Relaxed structures: P63/mcm Hf5Al3N(10-10) on Cmce P(010)

1 cell of Hf5Al3N(10-10) on 3 of P(010), with [0001] along [10-1]; the film is strained by +0.6% and −2.8% in the plane and +0.9% along its normal. The learned potential PET-MAD placed the film on the substrate, for up to three pairs of terminations. DFT then relaxed up to 6 Å on each side of the interface, with the rest of the substrate held and the rest of the film rigid, and the same atoms of each slab alone.

The interface (12 Al, 20 Hf, 4 N and 60 P atoms), relaxed in r2SCAN+rVV10:
96
Lattice="3.2871 4.4837 0 -6.5743 4.4837 0 0 0 51.2" pbc="T T F"
P -0.008 0.436 6.704
P -1.651 1.893 6.711
P -3.295 4.92 6.704
P -0.008 4.92 6.704
P -4.939 6.376 6.711
P -1.651 6.376 6.711
P -1.651 2.674 8.801
P 1.636 2.674 8.801
P -3.296 4.137 8.796
P -0.009 4.137 8.796
P -1.651 7.158 8.801
P -3.296 8.621 8.796
P 0 1.855 12.016
P -4.931 4.871 12.016
P -1.644 4.871 12.016
P 1.644 4.871 12.016
P -3.287 6.339 12.016
P 0 6.339 12.016
P -3.287 2.629 14.127
P 0 2.629 14.127
P -4.931 4.097 14.127
P -1.644 4.097 14.127
P 1.644 4.097 14.127
P -3.287 7.112 14.127
P 0 0.387 17.346
P -1.644 1.855 17.346
P -3.287 4.871 17.346
P 0 4.871 17.346
P -4.931 6.339 17.346
P -1.644 6.339 17.346
P -1.644 2.629 19.457
P 1.644 2.629 19.457
P -3.287 4.097 19.457
P 0 4.097 19.457
P -1.644 7.112 19.457
P -3.287 8.58 19.457
P 0 1.855 22.676
P -4.931 4.871 22.676
P -1.644 4.871 22.676
P 1.644 4.871 22.676
P -3.287 6.339 22.676
P 0 6.339 22.676
P -3.287 2.629 24.787
P 0 2.629 24.787
P -4.931 4.097 24.787
P -1.644 4.097 24.787
P 1.644 4.097 24.787
P -3.287 7.112 24.787
P -5.039 6.224 27.849
P -1.528 6.371 27.922
P 0.015 0.156 28.005
P -1.669 1.584 27.994
P -0.118 4.713 27.97
P -3.217 4.927 28.012
P 1.56 2.52 30.002
P -1.62 2.236 30.114
P -0.199 3.903 30.173
P -3.071 4.853 30.203
P -1.692 6.987 30.208
P -3.327 8.408 30.237
Al 1.464 5.155 31.851
Al -4.492 5.601 31.88
Hf -3.23 3.084 32.079
Hf -1.424 5.265 32.145
Hf -3.173 8.211 33.091
Hf 0.203 2.546 33.197
Al -1.78 3.821 34.575
Hf 1.115 5.265 34.605
Hf -4.124 5.455 34.637
Al -1.284 6.846 34.578
N 0.14 0.87 34.679
N 1.778 3.118 34.667
Hf 0.178 2.503 36.242
Hf -3.221 8.19 36.22
Hf -3.166 3.104 36.964
Hf -1.523 5.346 36.96
Al 1.27 5.113 37.457
Al -4.317 5.579 37.458
Al -1.03 3.334 38.818
Al -2.017 7.358 38.823
Hf 0.119 0.862 39.313
Hf 1.762 3.103 39.32
Hf -3.093 4.747 40.045
Hf 0.05 5.948 40.047
N -3.167 3.106 41.632
N -1.522 5.348 41.628
Hf -0.866 3.193 41.651
Al 1.934 4.599 41.658
Al -4.978 6.089 41.657
Hf -2.176 7.503 41.652
Hf -3.096 4.756 43.18
Hf 0.061 5.949 43.181
Hf 0.122 0.859 43.935
Hf 1.761 3.102 44.091
Al -1.08 3.376 44.571
Al -1.964 7.309 44.574

The strained slab of P63/mcm Hf5Al3N(10-10) alone (12 Al, 20 Hf and 4 N atoms), relaxed in r2SCAN+rVV10:
36
Lattice="3.2871 4.4837 0 -6.5743 4.4837 0 0 0 25.92" pbc="T T F"
Al 1.246 5.105 6.54
Al -4.363 5.609 6.542
Hf -1.56 5.37 7.08
Hf -3.19 3.118 7.168
Hf 0.147 2.519 7.896
Hf -3.254 8.211 7.896
N 0.09 0.882 9.439
N 1.735 3.123 9.435
Hf 1.071 5.262 9.445
Hf -4.176 5.47 9.445
Al -1.736 3.838 9.456
Al -1.368 6.896 9.456
Hf 0.165 2.515 11.034
Hf -3.268 8.219 11.035
Hf -3.196 3.124 11.786
Hf -1.552 5.366 11.782
Al 1.24 5.133 12.279
Al -4.347 5.599 12.28
Al -1.06 3.354 13.639
Al -2.047 7.378 13.645
Hf 0.089 0.882 14.135
Hf 1.732 3.124 14.142
Hf -3.122 4.768 14.867
Hf 0.021 5.968 14.869
N -1.552 5.368 16.449
N -3.197 3.127 16.453
Hf -0.895 3.213 16.473
Al 1.904 4.62 16.48
Al -5.007 6.109 16.479
Hf -2.206 7.523 16.474
Hf -3.126 4.776 18.002
Hf 0.031 5.969 18.003
Hf 0.093 0.879 18.756
Hf 1.731 3.122 18.913
Al -1.109 3.396 19.393
Al -1.994 7.329 19.396
